Relaxed structures: amorphous Sb35As24Se41

A learned potential made each cell by melting and quenching, and DFT then relaxed it at 0 K.

A cell of the glass, with its volume free (As24Sb34Se40), relaxed in r2SCAN+rVV10:
98
Lattice="14.0977 0 0 0 14.0977 0 0 0 14.0977" pbc="T T T"
As 9.392 7.779 0.26
As 1.72 5.638 0.499
Se 6.775 0.744 0.637
Se 3.25 3.701 0.596
Se 11.42 4.472 0.877
Se 13.85 13.297 0.994
Sb 5.738 9.446 1.213
As 12.4 7.772 1.637
Se 1.522 10.09 1.71
As 7.639 11.356 1.72
As 9.535 9.704 1.841
As 3.609 14.071 1.756
Sb 10.245 1.47 1.883
Sb 5.177 4.978 1.91
Sb 13.534 3.465 1.971
As 12.014 10.199 2.083
Sb 9.163 5.152 2.229
Se 9.932 13.129 2.63
Se 7.012 7.367 2.716
As 1.559 0.855 2.881
Sb 0.704 7.301 2.939
Se 4.29 12.286 3.221
Se 12.267 1.762 3.485
Sb 5.369 2.42 3.499
As 8.466 2.795 3.475
Se 3.593 5.971 3.809
Se 2.678 2.781 3.886
Se 13.869 5.042 3.963
As 10.615 6.578 3.964
Sb 8.833 8.628 4.231
Sb 6.375 13.464 4.458
Sb 4.556 8.259 4.616
Se 0.007 11.883 4.75
Sb 11.183 13.169 4.983
Sb 1.713 13.711 5.292
As 0.358 8.471 5.412
Se 10.826 10.66 5.373
Se 6.802 11.125 5.539
Se 5.615 3.685 5.806
As 8.948 2.494 5.91
As 9.704 5.616 6.051
Se 8.983 0.121 6.214
As 11.203 3.555 6.215
Se 0.284 1.406 6.547
Se 6.272 7.736 6.531
As 2.574 8.29 6.512
Sb 2.71 2.53 6.711
Sb 13.393 6.342 6.835
Se 5.09 14.07 6.757
Se 2.054 5.069 6.914
Sb 3.218 10.941 6.89
Sb 13.34 10.838 7.135
Se 10.914 7.272 7.308
Sb 5.114 5.784 7.84
Sb 6.784 12.112 7.944
Se 12.162 13.103 7.86
Sb 6.317 2.218 8.004
Se 8.982 10.089 8.123
Se 1.392 11.597 8.578
Sb 10.654 3.816 8.884
Se 4.886 10.636 8.89
Se 7.313 4.86 8.993
Se 0.186 7.54 8.985
Se 4.138 2.79 9.333
Se 10.287 1.283 9.486
Sb 1.774 5.547 9.532
Sb 10.501 11.921 9.488
Se 13.164 3.752 9.562
As 3.928 7.142 9.926
As 8.373 8.532 9.856
Se 12.31 10.221 10.04
Sb 1.632 0.756 10.517
Sb 10.977 7.749 10.504
Se 6.966 0.806 10.917
Se 13.738 13.257 11.263
Sb 6.988 5.762 11.576
As 4.327 5.445 11.687
Se 3.545 13.639 11.738
Sb 9.282 1.595 11.85
Se 10.274 5.431 11.861
Sb 2.805 9.186 11.924
As 8.205 9.976 11.865
Sb 12.583 4.191 12.125
As 0.488 6.057 12.452
Se 1.106 2.271 12.646
Sb 5.463 1.972 12.743
As 10.465 9.272 12.685
Se 9.891 13.263 12.83
Sb 13.093 0.816 13.128
Se 4.504 10.803 13.093
As 7.173 8.255 13.348
Se 7.267 3.88 13.363
As 13.188 7.878 13.371
Sb 7.39 12.654 13.384
Sb 3.811 7.111 13.745
As 0.641 9.81 13.654
Sb 12.438 11.369 13.752
Sb 2.355 12.469 13.976

A cell of the glass, with its volume free (As24Sb36Se42), relaxed in r2SCAN+rVV10:
102
Lattice="14.4671 0 0 0 14.4671 0 0 0 14.4671" pbc="T T T"
Sb 11.042 11 0.271
Se 8.632 9.729 0.449
Se 13.698 12.572 0.408
As 4.969 4.947 0.728
As 9.889 13.402 0.752
Sb 6.124 7.445 0.871
Sb 12.095 0.445 1.049
As 2.364 6.706 1.051
Sb 10.132 7.65 1.138
Se 1.337 10.27 1.056
As 10.513 2.755 1.315
Sb 2.257 14.153 1.302
As 0.353 8.049 1.43
Sb 8.119 1.652 1.464
Se 1.006 4.807 1.516
Sb 7.424 4.425 1.552
Sb 4.049 10.806 1.62
Se 4.465 1.105 1.709
Se 6.521 12.527 1.948
Se 11.731 10.255 2.748
Sb 1.991 2.102 3.121
Se 12.154 5.845 3.205
As 8.776 7.433 3.457
Se 5.039 9.259 3.533
Sb 0.413 10.935 3.493
Se 12.343 14.153 3.547
Sb 7.355 10.672 3.656
Sb 10.66 3.707 3.794
Sb 5.566 14.172 3.819
Se 0.66 8.33 3.851
Sb 10.555 12.291 3.906
Se 7.817 1.102 4.005
As 8.294 5.089 4
Se 13.957 2.746 4.193
Se 4.925 5.976 4.172
Se 2.648 12.223 4.191
Sb 0.189 5.298 4.402
As 4.638 3.701 4.797
Sb 11.002 7.553 5.001
Se 2.367 0.847 5.413
Se 6.622 12.159 5.664
Sb 4.065 10.862 5.98
As 6.689 3.354 6.242
Sb 10.784 1.372 6.525
As 2.937 4.361 6.463
Se 10.171 5.592 6.527
As 11.243 11.796 6.454
As 13.224 10.328 6.578
Se 13.906 6.208 6.705
Se 2.04 8.83 6.736
Se 13.186 0.165 6.845
Sb 4.279 6.758 6.799
As 9.639 9.967 6.771
Sb 0.669 2.235 6.851
Se 5.672 1.528 7.441
Se 0.516 11.827 7.444
Se 9.169 14.248 7.747
Se 6.219 5.08 7.912
Sb 6.188 9.581 8.027
Se 3.744 12.68 7.975
Sb 8.435 6.703 8.221
As 8.242 11.219 8.385
Se 10.543 3.035 8.469
Sb 3.872 3.028 8.694
Sb 12.354 5.457 8.949
As 13.913 13.436 8.875
Se 2.019 1.216 8.961
As 12.952 9.995 9.011
Sb 10.687 8.571 9.198
Sb 2.1 8.799 9.322
As 11.791 12.137 9.413
As 4.428 11.005 9.51
Sb 8.636 1.581 9.62
Se 3.873 6.972 9.62
Se 13.829 3.399 9.665
As 0.113 6.903 9.874
As 1.35 4.784 10.05
Se 8.747 5.141 10.237
Se 6.862 8.519 10.366
As 8.832 10.007 10.508
Se 6.264 14.288 10.46
As 6.095 11.986 11.191
Se 10.385 0.806 11.463
Se 1.184 12.005 11.543
Sb 2.964 13.893 11.621
Sb 11.119 5.311 11.682
Se 12.133 11.578 11.742
Se 11.241 7.888 11.938
Sb 14.369 7.803 12.411
Sb 13.749 13.499 12.48
Se 7.686 2.913 12.639
Sb 5.64 4.601 12.582
Sb 1.364 4.389 12.735
Sb 8.991 13.444 12.666
Sb 7.465 6.844 12.858
As 2.452 6.781 12.989
Sb 6.551 0.603 13.092
Se 4.587 12.402 13.063
Se 13.501 5.517 13.284
Se 1.853 0.91 13.495
Se 4.616 9.155 14.109
As 9.262 5.452 14.254

A cell of the glass, with its volume free (As24Sb34Se40), relaxed in r2SCAN+rVV10:
98
Lattice="14.3029 0 0 0 14.3029 0 0 0 14.3029" pbc="T T T"
As 2.149 10.873 0.507
As 11.91 1.852 0.601
Sb 3.272 4.311 0.706
Sb 2.74 8.175 0.731
As 8.762 13.963 0.755
Se 4.555 0.612 0.915
Sb 9.681 10.303 0.909
As 9.838 3.001 1.149
As 11.421 8.269 1.168
Se 0.436 7.061 1.266
Se 5.729 9.914 1.532
Se 14.206 11.019 1.497
As 11.234 14.008 1.567
As 10.307 6.18 1.784
Se 6.386 6.198 1.885
Sb 6.052 2.413 2.014
Se 1.301 3.276 2.013
Sb 1.956 0.729 2.355
Sb 7.582 8.441 2.693
As 7.963 0.691 2.873
Se 12.21 5.192 2.882
Se 11.306 11.213 3.129
Se 13.756 0.399 3.42
Sb 12.522 8.978 3.49
Se 7.964 11.418 3.661
Sb 6.165 13.266 3.821
Se 2.479 12.108 3.875
Se 3.091 8.146 4
Sb 4.885 6.149 4.057
Se 5.187 2.224 4.506
Se 10.624 1.273 4.649
Sb 0.006 12.5 4.693
As 2.906 1.477 4.807
Se 8.908 4.763 4.918
Se 10.501 8.086 4.897
Sb 4.833 9.837 4.999
As 6.637 7.879 5.098
Sb 11.326 5.584 5.325
Se 14.058 3.546 5.353
As 3.308 13.481 5.712
Sb 9.188 12.43 6.004
Sb 12.669 1.474 6.244
Se 7.011 13.884 6.21
Sb 9.099 2.571 6.356
Se 0.232 8.317 6.377
As 1.067 13.915 6.751
Se 2.511 5.238 6.875
Se 12.041 11.193 6.993
Se 6.201 4.914 7.069
Se 8.293 10.285 7.272
As 0.673 3.855 7.555
Se 4.3 9.536 7.585
Sb 12.27 8.634 7.664
Se 11.196 3.026 7.829
Sb 6.897 7.246 8.124
Se 9.398 6.607 8.319
Sb 6.156 11.365 8.319
Se 3.98 1.958 8.414
Sb 0.739 11.856 8.474
Se 9.629 13.718 8.545
Se 13.567 5.491 8.713
Sb 1.049 7.411 8.699
Sb 4.303 4.547 8.791
Sb 6.49 1.497 9.046
Sb 11.217 11.852 9.366
Sb 3.093 12.959 9.778
Se 13.613 9.043 9.923
Se 13.383 13.225 9.957
Sb 9.029 3.729 10.309
As 7.373 10.29 10.457
Sb 0.447 2.253 10.773
Se 6.477 3.422 10.798
Se 6.446 6.811 10.769
Sb 3.363 10.294 10.866
Se 6.01 14.011 10.855
Sb 9.065 6.653 10.963
Se 2.158 4.174 11.132
Sb 8.282 12.782 11.302
As 12.368 3.324 11.463
As 9.346 1.47 11.866
Se 12.67 6.615 12.066
As 5.705 10.558 12.232
As 2.663 13.251 12.401
As 11.69 1.209 12.529
Se 2.373 7.403 12.46
As 1.389 11.156 12.471
Sb 3.758 2.155 13.134
Se 11.168 11.048 13.112
As 1.44 5.32 13.224
Sb 1.106 0.958 13.269
As 12.637 4.686 13.531
Se 8.521 8.322 13.532
Se 7.002 12.167 13.585
Sb 5.953 8.316 13.724
Sb 13.474 8.484 13.719
As 8.26 1.806 13.991
As 10.197 4.926 13.966
Sb 12.908 12.695 14.102

A cell of the glass, with its volume free (As24Sb36Se42), relaxed in r2SCAN+rVV10:
102
Lattice="14.5148 0 0 0 14.5148 0 0 0 14.5148" pbc="T T T"
Se 5.459 12.198 0.026
Sb 11.128 5.012 0.095
Sb 13.758 12.296 0.321
Se 11.337 11.281 0.512
Sb 0.251 5.515 0.556
As 12.677 7.186 0.78
Se 0.853 10.263 0.845
Se 4.521 8.527 0.912
Sb 6.605 10.082 1.064
Sb 4.078 4.701 1.278
Se 7.86 6.393 1.409
As 6.063 1.316 1.605
As 6.722 4.218 1.556
Se 13.028 1.589 1.696
Se 9.591 2.551 2.177
As 3.857 2.24 2.335
Sb 10.776 0.253 2.371
Se 8.257 12.99 2.364
Sb 5.612 13.3 2.397
Se 1.929 13.768 2.606
Se 9.64 9.154 2.805
Se 1.367 7.872 2.997
Sb 12.361 9.162 3.061
Sb 3.607 9.233 3.272
Se 12.024 11.714 3.781
As 6.676 4.44 4.003
Se 13.794 5.142 4.146
As 10.506 5.697 4.078
Sb 1.58 1.301 4.161
As 1.292 12.196 4.345
Sb 8.285 2.329 4.43
Sb 8.955 11.367 4.376
As 4.526 3.17 4.489
Sb 1.773 5.807 4.491
Se 6.386 10.719 4.496
Sb 8.553 7.42 4.582
Se 4.688 7.486 4.843
Se 10.769 0.13 5
Sb 12.274 2.301 5.309
Sb 12.367 7.148 5.332
As 5.489 1.118 5.43
As 3.427 12.544 5.541
As 14.444 13.856 5.602
As 3.209 0.437 6.118
Sb 10.031 3.978 6.068
Se 10.11 9.097 6.22
Se 14.128 10.047 6.326
Sb 12.416 12.032 6.368
Sb 6.205 8.957 6.563
Se 1.49 7.036 6.743
Se 7.515 5.959 7.113
Se 6.245 2.324 7.39
Sb 5.122 4.77 7.416
Se 12.8 1.748 7.785
Sb 0.088 5.17 7.841
As 2.612 11.988 7.795
Se 2.068 3.4 7.929
As 1.044 13.949 7.856
Se 4.058 8.775 8.112
Se 6.766 11.517 8.088
Sb 9.416 14.013 8.383
Se 11.14 5.825 8.467
Sb 10.175 10.214 8.587
Sb 4.842 13.364 8.577
Sb 0.189 10.22 8.84
As 10.646 1.846 8.952
Se 13.828 12.679 9.072
Sb 8.816 5.85 9.41
Se 12.353 9.261 9.747
Se 5.197 5.013 9.933
Se 8.658 8.488 9.928
Se 7.624 0.627 9.959
Se 0.592 6.343 10.128
Sb 2.782 3.852 10.434
Se 4.109 1.596 10.47
Sb 4.651 8.902 10.609
Sb 6.84 10.859 10.624
As 10.458 13.046 10.706
As 11.787 0.627 10.797
Se 0.39 2.017 10.988
Sb 2.126 14.469 10.964
Sb 12.676 6.217 11.151
As 4.766 12.738 11.193
Se 3.158 10.949 11.313
As 8.319 13.675 11.746
Se 13.649 11.817 12.275
Sb 11.456 10.396 12.542
Se 9.904 6.164 12.595
As 11.004 1.925 12.733
Se 7.528 2.535 12.819
Sb 0.96 9.151 13.024
As 13.29 4.393 13.111
As 12.982 8.174 13.088
Se 3.98 3.572 13.443
Sb 7.458 6.719 13.4
Se 7.834 9.293 13.386
Sb 5.307 1.301 13.519
Se 2.006 14.24 13.542
As 8.971 0.768 13.563
Sb 0.447 1.965 13.577
Se 1.963 6.828 13.62
As 12.692 0.587 14.04

A cell of the glass, with its volume free (As24Sb34Se40), relaxed in r2SCAN+rVV10:
98
Lattice="14.2952 0 0 0 14.2952 0 0 0 14.2952" pbc="T T T"
Se 1.01 8.022 0.21
Sb 12.458 1.978 0.344
Se 8.721 0.665 0.456
As 12.667 5.492 0.511
Se 13.678 13.946 0.546
Se 4.729 8.786 0.619
As 0.128 3.744 0.785
Se 6.68 3.885 0.767
Se 1.815 11.601 0.915
Se 2.553 1.391 1.012
As 5.183 13.325 1.175
As 10.477 4.88 1.626
Sb 7.734 12.752 1.626
Sb 7.067 8.162 1.697
Se 10.173 7.232 2.105
Sb 1.338 9.459 2.335
Se 12.998 9.792 2.563
Sb 4.282 2.458 2.661
Sb 8.505 1.823 2.814
As 2.771 4.738 2.815
Sb 4.61 11.168 2.82
Sb 1.036 1.14 3.106
As 0.519 3.8 3.24
Se 7.043 10.264 3.279
Sb 11.419 1.461 3.431
Sb 13.187 12.094 3.732
Se 10.609 12.357 3.92
Sb 11.431 4.273 4.033
Se 7.399 14.089 3.973
Sb 10.167 8.551 4.528
Se 3.8 7.819 4.604
Se 3.112 1.22 4.685
Se 6.76 3.571 5.042
As 8.089 7.021 5.232
As 4.62 12.384 5.296
Sb 3.408 5.377 5.364
Sb 0.131 8.13 5.537
Se 12.443 0.866 5.84
Sb 9.061 4.612 5.858
As 11.954 7.077 5.864
Se 2.539 11.253 5.919
Se 0.844 5.611 6.031
Se 13.362 11.332 6.263
Se 6.022 10.75 6.435
Sb 10.992 12.403 6.529
Sb 6.087 1.607 6.608
Sb 3.87 9.154 6.92
Se 8.355 0.343 7.022
Se 9.67 10.156 7.103
Sb 0.826 2.263 7.287
Sb 11.302 2.447 7.6
As 7.744 7.842 7.579
Se 5.75 6.495 7.833
Se 0.816 8.869 7.968
Sb 11.445 8.41 8.091
Se 3.934 13.829 8.417
Se 2.854 3.351 8.491
As 9.594 6.546 8.67
As 13.14 5.796 8.852
Sb 1.466 6.431 8.871
As 13.392 3.349 9.03
Se 0.554 0.339 9.075
Se 6.078 2.58 9.067
Sb 5.971 12.314 9.058
As 8.739 0.448 9.44
Se 11.131 0.507 9.355
As 8.411 2.876 9.521
Sb 2.321 12.212 9.661
Se 4.363 10.516 9.971
Sb 4.859 5.305 10.162
Sb 2.574 1.662 10.581
Se 7.31 9.062 10.661
Sb 8.872 11.171 10.819
Se 10.959 9.633 11.127
As 12.956 6.611 11.213
Sb 9.234 7.383 11.242
As 7.229 5.364 11.519
Se 1.03 6.928 11.485
Se 4.261 7.506 11.48
Se 6.333 13.635 11.585
As 12.931 2.544 11.977
As 8.29 3.22 11.974
Se 13.79 10.822 12.133
Se 0.973 3.039 12.155
Se 2.589 13.155 12.195
Se 4.152 3.45 12.279
Se 10.99 13.324 12.296
Sb 13.621 13.439 12.279
As 11.916 4.779 12.518
Sb 1.841 10.093 13.069
Sb 4.948 12.058 13.084
Sb 6.17 2.007 13.232
As 8.364 11.284 13.496
As 6.752 5.945 13.846
Sb 4.106 6.426 13.82
Sb 11.482 9.477 13.798
As 8.803 8.991 14.08
As 10.601 11.988 14.29

A cell of the glass, with its volume free (As24Sb36Se42), relaxed in r2SCAN+rVV10:
102
Lattice="14.3985 0 0 0 14.3985 0 0 0 14.3985" pbc="T T T"
Se 11.527 13.599 0.186
Sb 5.566 0.567 0.287
As 5.537 11.793 0.353
Sb 4.759 3.421 0.499
Sb 9.22 9.488 0.723
As 7.961 11.973 0.824
As 10.789 6.863 0.935
Sb 5.243 9.281 1.345
Se 3.26 0.245 1.45
Se 12.014 3.179 1.389
Se 8.844 5.596 1.532
Sb 9.365 14.369 1.455
As 13.904 8.726 1.588
Se 1.386 5.536 1.789
Sb 2.032 8.192 2.358
Sb 11.561 10.711 2.384
Sb 9.824 3.516 2.797
Sb 12.721 6.619 2.913
Se 2.024 11.212 3.062
Se 0.857 1.548 3.189
Se 6.694 0.156 3.289
Se 7.875 8.979 3.29
Sb 2.992 4.303 3.385
Sb 13.668 13.946 3.386
Se 4.899 6.056 3.452
Sb 7.541 11.741 3.622
Se 10.133 12.354 3.843
Sb 4.172 14.387 3.866
As 4.111 11.66 4.161
Se 11.783 8.782 4.256
Se 11.777 1.082 4.387
Sb 6.545 4.202 4.391
Sb 13.465 3.074 4.511
Se 10.856 4.776 4.775
Sb 9.389 7.945 5.138
Sb 0.306 10.486 5.171
Se 0.184 7.172 5.261
As 3.876 8.513 5.627
As 1.661 5.42 5.709
Se 0.151 13.067 5.751
Se 8.337 1.657 5.853
Se 4.812 2.953 5.865
Se 7.383 5.542 6.445
Se 8.985 10.12 6.459
As 3.43 12.074 6.515
As 3.53 6.47 6.938
As 2.314 9.905 6.912
Se 14.047 2.265 6.966
Sb 6.014 11.654 7.091
Sb 9.639 3.232 7.422
Se 12.81 10.121 7.442
Sb 11.961 12.562 7.436
As 8.685 14.2 7.436
Sb 5.836 8.807 7.553
As 0.947 4.068 7.803
Sb 5.629 4.225 8.047
Se 13.585 5.668 8.266
Se 10.297 6.545 8.438
Se 10.475 0.965 8.579
Sb 2.213 0.067 8.745
Se 4.785 1.315 8.762
Sb 10.157 9.725 8.785
Sb 2.221 7.454 9.099
As 0.908 11.34 9.235
As 13.892 13.362 9.204
Se 7.766 3.221 9.331
Se 10.117 12.202 9.429
Se 5.851 12.317 9.571
Sb 7.087 0.24 9.657
Se 4.26 8.967 9.684
Sb 8.05 6.671 9.885
Se 7.777 9.271 9.998
Se 1.424 1.922 10.444
As 3.214 5.326 10.496
Sb 11.656 7.436 10.541
As 11.281 3.666 10.556
As 13.216 5.232 10.638
As 2.616 12.524 10.578
Se 0.191 9.679 10.768
Sb 3.904 2.39 11.267
Se 13.215 13.182 11.496
Sb 5.313 6.435 11.912
Se 12.408 2.108 12.016
As 9.537 6.793 12.114
Sb 10.56 0.206 12.33
Se 4.409 0.004 12.362
As 9.913 4.4 12.469
Sb 6.193 10.455 12.46
Sb 1.276 13.865 12.505
As 8.478 11.913 12.632
Sb 1.738 5.436 12.758
Se 10.165 10.303 12.754
Se 6.245 4.144 12.87
Sb 13.614 10.653 12.999
Se 2.484 2.988 13.631
Se 14.034 8.04 13.698
Se 8.657 1.379 13.755
Sb 12.095 4.954 13.918
As 6.976 8.343 13.89
As 3.778 6.488 14.119
Se 1.255 11.767 14.131
As 2.996 8.82 14.274
